Relaxed surfaces of Ca5As3O13 (P-3)

Miller indices refer to the conventional cell with roughly a = 9.7 Å, c = 7.0 Å. A slab's termination, or an adsorbate's site, needn't be the most stable one. Unless it was free, the lattice is the bulk crystal's, which may come from another functional.

A (0001) slab (12 As, 20 Ca and 52 O atoms), relaxed in r2SCAN with the first 34 atoms held:
84
Lattice="9.6658 0 0 -4.8329 8.3708 0 0 0 29.1171" pbc="T T F"
O 0 0 11.852
Ca -1.142 2.032 12.766
O 0.698 4.099 12.795
O -1.632 5.717 12.795
Ca 3.644 6.366 12.766
O 0.934 6.926 12.795
Ca -2.502 8.344 12.766
As 5.956 0.22 12.866
As 2.046 3.103 12.866
As 6.497 5.048 12.866
O 4.487 1.032 13.114
O 6.528 3.37 13.114
O 3.483 3.969 13.114
O 7.093 0.614 14.045
O 1.818 1.921 14.045
O 5.587 5.836 14.045
Ca 0 5.581 14.442
Ca 4.833 2.79 14.675
O -0.754 2.535 15.072
O 3.015 6.45 15.072
O -2.26 7.756 15.072
O 1.35 4.402 16.003
O -1.696 5.001 16.003
O 0.346 7.339 16.003
O 3.899 1.445 16.323
O 6.465 2.654 16.323
As -1.664 3.323 16.251
O 4.135 4.272 16.323
As 2.787 5.268 16.251
As -1.123 8.15 16.251
Ca 7.335 0.027 16.351
Ca 1.189 2.005 16.351
Ca 5.975 6.339 16.351
O 0 0 17.265
Ca 0 5.581 7.738
O -0.542 2.733 8.015
O 2.737 6.535 8.015
O -2.195 7.473 8.015
O 1.41 4.41 9.092
O -1.719 4.945 9.092
O 0.309 7.387 9.092
O 3.602 1.422 9.241
O 6.633 2.409 9.241
As -1.586 3.242 9.234
O 4.263 4.54 9.241
As 2.818 5.376 9.234
As -1.232 8.124 9.234
Ca 7.305 0.013 9.521
Ca 1.191 2.038 9.521
Ca 6.003 6.32 9.521
O 0 0 10.329
O -0.73 3.056 10.698
O 2.551 6.211 10.698
O -1.821 7.475 10.698
Ca 4.833 2.79 10.796
Ca 0 5.581 11.073
O 6.565 0.889 11.443
O 2.32 2.241 11.443
O 5.614 5.241 11.443
O -0.781 3.13 17.675
O 2.513 6.13 17.675
O -1.732 7.482 17.675
Ca 4.833 2.79 18.044
Ca 0 5.581 18.321
O 6.654 0.896 18.42
O 2.282 2.16 18.42
O 5.563 5.315 18.42
O 0 0 18.789
Ca -1.17 2.051 19.596
Ca 3.642 6.332 19.596
Ca -2.472 8.358 19.596
As 6.065 0.247 19.883
As 2.015 2.995 19.883
O 0.57 3.831 19.876
As 6.419 5.129 19.883
O -1.8 5.962 19.876
O 1.23 6.949 19.876
O 4.524 0.984 20.025
O 6.552 3.426 20.025
O 3.423 3.961 20.025
O 7.028 0.897 21.103
O 2.096 1.836 21.103
O 5.375 5.638 21.103
Ca 4.833 2.79 21.379

A (0001) slab (12 As, 20 Ca and 52 O atoms), relaxed in r2SCAN with the first 34 atoms held:
84
Lattice="9.6658 0 0 -4.8329 8.3708 0 0 0 28.7557" pbc="T T F"
O 1.35 4.402 12.356
O -1.696 5.001 12.356
O 0.346 7.339 12.356
As -1.664 3.323 12.604
As 2.787 5.268 12.604
As -1.123 8.15 12.604
Ca 7.335 0.027 12.704
O 3.899 1.445 12.676
Ca 1.189 2.005 12.704
O 6.465 2.654 12.676
O 4.135 4.272 12.676
Ca 5.975 6.339 12.704
O 0 0 13.618
O -0.786 3.121 14.033
O 2.523 6.13 14.033
O -1.737 7.491 14.033
Ca 0 5.581 14.314
Ca 4.833 2.79 14.442
O 6.57 0.88 14.723
O 2.31 2.241 14.723
O 5.619 5.25 14.723
O 0 0 15.138
Ca -1.142 2.032 16.051
O 0.698 4.099 16.08
O -1.632 5.717 16.08
Ca 3.644 6.366 16.051
O 0.934 6.926 16.08
Ca -2.502 8.344 16.051
As 5.956 0.22 16.152
As 2.046 3.103 16.152
As 6.497 5.048 16.152
O 4.487 1.032 16.399
O 6.528 3.37 16.399
O 3.483 3.969 16.399
O 6.601 1.114 7.828
O 2.497 2.097 7.828
Ca 4.833 2.79 7.807
O 5.4 5.16 7.828
O 0 0 8.978
O 0.551 3.805 9.051
O -1.813 5.991 9.051
O 1.262 6.945 9.051
As 6.046 0.249 9.175
As 2.025 3.01 9.175
As 6.427 5.112 9.175
Ca -1.125 1.992 9.25
Ca 3.67 6.401 9.25
Ca -2.545 8.348 9.25
O 4.506 0.936 9.447
O 6.602 3.434 9.447
O 3.39 4.001 9.447
O 7.008 0.724 10.483
O 1.956 1.94 10.483
Ca 0 5.581 10.533
O 5.535 5.707 10.483
Ca 4.833 2.79 11.05
O -0.742 2.484 11.472
O 3.052 6.486 11.472
O -2.311 7.771 11.472
O 7.144 0.6 17.284
O 1.78 1.884 17.284
O 5.575 5.887 17.284
Ca 0 5.581 17.706
Ca 4.833 2.79 18.223
O -0.702 2.663 18.272
O 2.877 6.431 18.272
O -2.175 7.647 18.272
O 1.443 4.37 19.309
O -1.77 4.936 19.309
O 0.327 7.435 19.309
Ca 7.378 0.022 19.506
Ca 1.163 1.97 19.506
Ca 5.957 6.378 19.506
As -1.595 3.259 19.58
As 2.808 5.36 19.58
As -1.213 8.122 19.58
O 3.571 1.426 19.705
O 6.646 2.379 19.705
O 4.282 4.566 19.705
O 0 0 19.778
O -0.567 3.211 20.928
Ca 0 5.581 20.949
O 2.336 6.274 20.928
O -1.768 7.257 20.928

A (01-11) slab (12 As, 20 Ca and 52 O atoms), relaxed in r2SCAN with the first 36 atoms held:
84
Lattice="9.6658 0 0 -4.8329 10.8685 0 0 0 27.0126" pbc="T T F"
As 2.787 9.61 11.512
O 7.848 0.404 11.666
Ca 4.833 6.529 11.677
O 2.31 5.927 11.811
O -0.786 7.045 11.782
O -1.696 9.562 11.874
As 5.956 3.46 11.999
O 4.135 8.797 12.092
Ca 2.331 3.333 12.235
O 1.35 9.101 12.256
Ca 4.833 0.136 12.706
O 6.57 4.879 12.679
O 0.754 0.586 12.849
As -1.664 8.112 12.753
O 0 3.937 12.921
O 5.767 2.223 13.117
O -3.2 7.551 13.124
Ca 8.477 1.81 13.496
Ca 1.189 7.033 13.516
O 3.2 1.292 13.888
O 3.899 6.62 13.896
O 0 4.906 14.091
O -0.754 8.257 14.164
As 1.664 0.73 14.26
O 3.096 3.964 14.333
Ca 4.833 8.707 14.306
Ca -2.331 5.51 14.778
O 3.483 10.61 14.757
O 5.531 0.045 14.92
As 3.71 5.383 15.013
O -3.137 10.149 15.139
O 0.786 1.798 15.231
O 7.356 2.915 15.202
Ca 4.833 2.313 15.335
O 1.818 8.439 15.346
As 2.046 10.101 15.5
O 5.484 6.775 7.701
O 3.7 10.806 7.885
Ca 4.04 8.651 8.42
O -1.578 7.679 8.547
O 4.589 2.259 8.704
Ca 4.879 4.487 8.837
As -3.067 7.104 8.922
O -1.661 10.597 8.993
O 4.532 10.826 9.113
O 3.358 6 9.38
Ca 7.348 0.979 9.483
O 0.633 6.567 9.599
As 3.947 1.048 9.68
O 6.637 5.633 9.834
Ca -0.084 8.732 9.9
O 2.414 9.203 9.91
O 5.751 8.167 9.989
O 1.311 4.071 10.235
As 1.898 5.662 10.171
O 5.312 0.329 10.437
Ca -3.47 10.466 10.527
O 7.157 3.007 10.884
Ca -1.015 4.959 10.852
O 2.924 1.499 10.968
O 4.508 3.987 11.304
Ca 1.165 3.927 15.819
O 5.165 4.928 15.757
Ca -1.242 9.379 16.1
O 2.632 5.811 16.286
O -2.627 7.245 16.338
O 4.623 8.649 16.601
As 7.818 3.035 16.831
Ca 0.332 0.137 17.033
O -0.83 4.347 16.982
O 3.155 3.116 17.062
O 4.15 0.62 17.242
O 2.074 10.107 17.244
Ca 2.749 7.794 17.313
As 5.941 7.891 17.44
O 8.328 1.598 17.56
O 6.31 3.16 17.642
Ca 4.677 4.567 18.012
As 3.197 1.768 18.123
O -2.928 9.21 18.091
Ca 6.139 1.052 18.444
O 5.025 6.808 18.389
O 1.663 1.279 18.471
O 4.268 2.257 19.344

A (10-11) slab (12 As, 20 Ca and 52 O atoms), relaxed in r2SCAN with the first 38 atoms held:
84
Lattice="9.6658 0 0 4.8329 10.8685 0 0 0 26.5242" pbc="T T F"
O 3.137 0.536 11.185
As 7.62 0.9 11.205
O 9.666 4.906 11.178
O 4.487 6.506 11.491
O 6.183 0.075 11.567
O 11.484 7.784 11.642
Ca 4.833 8.855 11.572
O 7.356 2.475 11.756
As 5.956 5.722 11.818
O 8.968 0.179 11.896
Ca 11.996 5.468 11.899
O 8.912 8.912 12.041
Ca 4.833 2.231 12.323
As 8.002 10.271 12.446
O 7.093 6.778 12.475
O 10.452 2.238 12.849
O 5.767 4.394 12.825
O 6.465 9.801 12.928
Ca 8.477 3.945 13.16
Ca 10.855 9.32 13.364
O 3.2 3.463 13.596
O 4.047 0.158 13.675
O 13.564 8.87 13.699
O 12.238 6.486 14.049
As 1.664 2.993 14.078
Ca 9.666 0.164 14.201
O 10.42 4.352 14.484
O 5.531 2.216 14.628
Ca 7.335 7.796 14.625
As 3.71 7.542 14.706
O 11.975 10.789 14.768
O 7.848 5.48 14.882
O 8.316 2.32 14.957
Ca 4.833 4.409 14.952
O 5.179 6.758 15.033
As 6.879 1.495 15.319
O 1.696 1.859 15.339
O 9.666 8.358 15.347
O 5.388 8.702 7.576
O 8.037 9.717 8.162
Ca 13.516 10.328 8.176
O 4.586 4.435 8.393
O 2.82 2.13 8.635
As 6.519 9.348 8.683
Ca 4.711 6.599 8.996
As 3.932 3.182 9.298
O 10.271 8.567 9.302
O 5.681 10.703 9.32
O 12.085 6.368 9.431
O 7.842 1.066 9.508
Ca 9.465 10.814 9.544
Ca 7.331 3.392 9.586
O 13.061 8.823 9.68
O 5.288 2.216 9.764
O 6.533 8.167 9.929
As 11.651 7.894 9.971
O 9.504 3.794 10.19
O 6.62 5.376 10.292
Ca 1.319 1.943 10.481
Ca 8.553 7.096 10.658
O 3.275 3.616 10.824
O 6.39 9.648 15.7
Ca 10.779 6.168 15.866
Ca 3.514 0.452 16.043
O 12.712 7.888 16.232
O 9.828 9.47 16.334
O 3.133 5.097 16.595
As 7.681 5.37 16.553
O 9.211 0.18 16.76
O 6.27 4.442 16.844
Ca 12.001 9.873 16.938
O 6.657 1.33 17.016
Ca 9.866 2.45 16.981
O 7.247 6.896 17.093
O 3.984 2.561 17.205
O 9.061 4.697 17.222
As 5.733 10.082 17.226
Ca 4.955 6.665 17.528
As 3.147 3.916 17.842
O 2.013 0.266 17.889
O 5.079 8.829 18.131
Ca 5.815 2.936 18.348
O 1.629 3.547 18.362
O 4.277 4.562 18.948

A (10-12) slab (24 As, 40 Ca and 104 O atoms), relaxed in r2SCAN with the first 76 atoms held:
168
Lattice="9.6658 0 0 0 18.12 0 0 0 29.6131" pbc="T T F"
O 1.818 5.556 11.996
O 5.767 1.968 12.128
Ca 4.833 6.601 12.246
Ca 0 15.64 12.197
Ca 8.477 1.44 12.316
Ca 5.975 10.52 12.437
O 7.093 4.349 12.496
O 4.833 12.747 12.503
O 3.2 0.851 12.591
O 7.97 9.151 12.627
O 8.912 6.516 12.71
O 7.143 15.241 12.667
As 2.787 9.493 12.753
As 1.664 0.26 12.913
O 1.35 8.598 12.856
O 4.135 8.6 13.201
O 7.929 12.093 13.223
O 1.737 13.983 13.188
O 5.531 17.476 13.21
As 8.002 7.696 13.498
O 8.316 17.478 13.555
O 0.754 1.439 13.701
O 2.523 10.835 13.744
As 6.879 16.583 13.657
O 6.465 7.105 13.82
O 1.696 16.925 13.784
O 2.572 3.607 13.915
O 4.833 13.329 13.907
Ca 3.691 15.556 13.974
Ca 1.189 6.516 14.095
Ca 4.833 1.355 14.165
Ca 0 10.435 14.214
O 3.899 5.988 14.283
O 7.848 2.4 14.414
O 5.619 10.287 14.718
O 9.32 14.765 14.678
Ca 7.164 13.653 14.762
As 1.123 13.92 14.76
O 5.179 3.577 14.935
As 3.71 4.422 14.853
Ca 7.335 4.689 14.851
O 8.88 8.055 14.895
O 6.651 15.942 15.199
O 0.934 12.354 15.331
Ca 4.833 7.906 15.4
Ca 0 16.986 15.448
Ca 3.644 11.826 15.518
Ca 1.142 2.786 15.639
O 0 5.013 15.706
O 2.26 14.735 15.698
O 3.137 1.417 15.829
O 8.033 11.237 15.793
O 2.31 7.507 15.869
O 4.079 16.902 15.912
As 7.62 1.759 15.956
O 6.183 0.864 16.058
As 6.497 10.646 16.116
O 8.968 0.866 16.403
O 3.096 4.359 16.425
O 6.57 6.249 16.39
O 0.698 9.742 16.412
As 3.169 18.082 16.7
O 3.483 9.744 16.757
O 7.356 3.101 16.946
As 2.046 8.849 16.86
O 5.587 11.825 16.903
O 6.528 9.191 16.986
O 1.632 17.491 17.022
O 0 5.595 17.11
O 7.405 13.993 17.117
Ca 8.524 7.822 17.176
Ca 6.022 16.902 17.297
Ca 4.833 2.701 17.416
Ca 0 11.741 17.368
O 8.731 16.374 17.485
O 3.015 12.786 17.617
O 2.718 0.841 7.484
O 4.559 3.084 7.925
Ca 4.792 16.519 8.032
O 8.41 18.073 8.226
O 5.421 7.719 8.347
As 3.855 1.64 8.41
O 5.212 0.559 8.63
Ca 7.257 1.774 8.905
Ca 4.715 5.025 9.114
O 4.381 14.483 9.219
O 6.642 15.995 9.169
Ca 1.12 0.222 9.273
O 8.017 8.484 9.347
Ca 3.85 8.989 9.419
O 2.419 4.765 9.483
O 3.019 16.776 9.455
As 7.907 17.076 9.517
As 6.505 7.896 9.644
O 3.196 1.7 9.987
O 9.274 2.132 10.017
O 6.582 3.62 9.998
O 0.599 6.909 9.952
O 9.292 16.324 10.021
As 3.273 15.275 10.244
As 1.99 6.093 10.416
O 6.523 6.36 10.398
O 3.382 7.086 10.374
O 7.214 0.063 10.642
O 1.943 14.351 10.579
O 5.618 8.891 10.732
O 7.116 11.673 10.728
Ca 8.55 5.17 10.867
Ca 9.539 8.942 10.916
Ca 6.197 14.181 10.873
Ca 4.786 0.009 11.062
O 9.649 3.117 11.077
O 8.73 13.78 11.13
O 2.965 10.142 11.178
Ca 2.321 3.224 11.542
O 4.49 4.379 11.486
O 0.207 11.23 11.547
O 0.815 18.034 11.519
As 5.957 3.539 11.578
As 8.458 12.213 11.602
O 4.186 15.722 11.615
Ca 2.428 12.437 11.783
Ca 2.405 5.905 17.83
O 0.647 2.62 17.998
As 6.041 6.128 18.011
As 8.542 14.802 18.035
O 4.018 0.307 18.094
O 4.626 7.112 18.066
O 0.343 13.963 18.127
Ca 2.512 15.118 18.071
O 1.868 8.2 18.436
O 5.769 4.562 18.483
O 4.85 15.225 18.537
Ca 0.047 0.213 18.551
Ca 8.302 4.161 18.74
Ca 4.96 9.4 18.697
Ca 5.949 13.172 18.746
O 7.383 6.669 18.885
O 8.88 9.451 18.881
O 7.285 0.159 18.971
O 2.89 3.991 19.034
O 1.451 11.256 19.239
O 7.976 11.982 19.215
As 2.843 12.248 19.197
As 1.56 3.067 19.369
O 5.207 2.018 19.592
O 7.917 14.722 19.615
O 5.225 16.21 19.596
O 1.637 16.642 19.627
O 4.234 11.432 19.661
As 7.994 10.445 19.969
As 6.592 1.265 20.096
O 2.414 13.577 20.131
O 1.814 1.566 20.158
Ca 0.983 9.352 20.194
Ca 3.713 -0.001 20.34
O 6.481 9.858 20.266
O 7.857 2.346 20.445
O 0.452 3.859 20.394
Ca 0.118 13.317 20.499
Ca 7.241 16.568 20.709
O 9.286 17.783 20.983
As 0.978 16.702 21.203
O 9.077 10.623 21.266
O 6.089 0.269 21.387
Ca 0.041 1.823 21.581
O 0.274 15.258 21.689
O 2.115 17.5 22.129
